Relaxed point defects in DyPdTl (P-62m)

Each is one defect in a periodic cell, named by the atoms that it adds and removes. Nearby atoms may have rearranged, and its site needn't be the most stable one. Unless it was free, the lattice is the bulk crystal's, which may come from another functional.

One interstitial H atom (Dy6HPd6Tl6), relaxed in r2SCAN with the lattice free:
19
Lattice="0 0 7.6301 3.8802 6.7207 0 -7.7604 0 0" pbc="T T T"
Tl -2.173 0.004 1.913
Tl 0.932 1.771 1.913
Pd -3.991 2.231 1.927
Pd -0.111 4.471 1.874
Tl -2.97 4.919 1.913
Dy -1.637 2.719 3.812
Dy 2.17 4.025 3.812
Dy -0.865 6.67 3.812
Pd 3.77 6.711 3.812
Tl -2.173 0.004 5.71
Tl 0.932 1.771 5.71
Pd -3.991 2.231 5.697
Pd -0.111 4.471 5.749
Tl -2.97 4.919 5.71
Dy -4.749 0.011 7.627
Dy -1.689 2.685 7.627
Dy 2.226 3.998 7.627
H -0.111 4.471 7.627
Pd 3.77 6.711 7.627
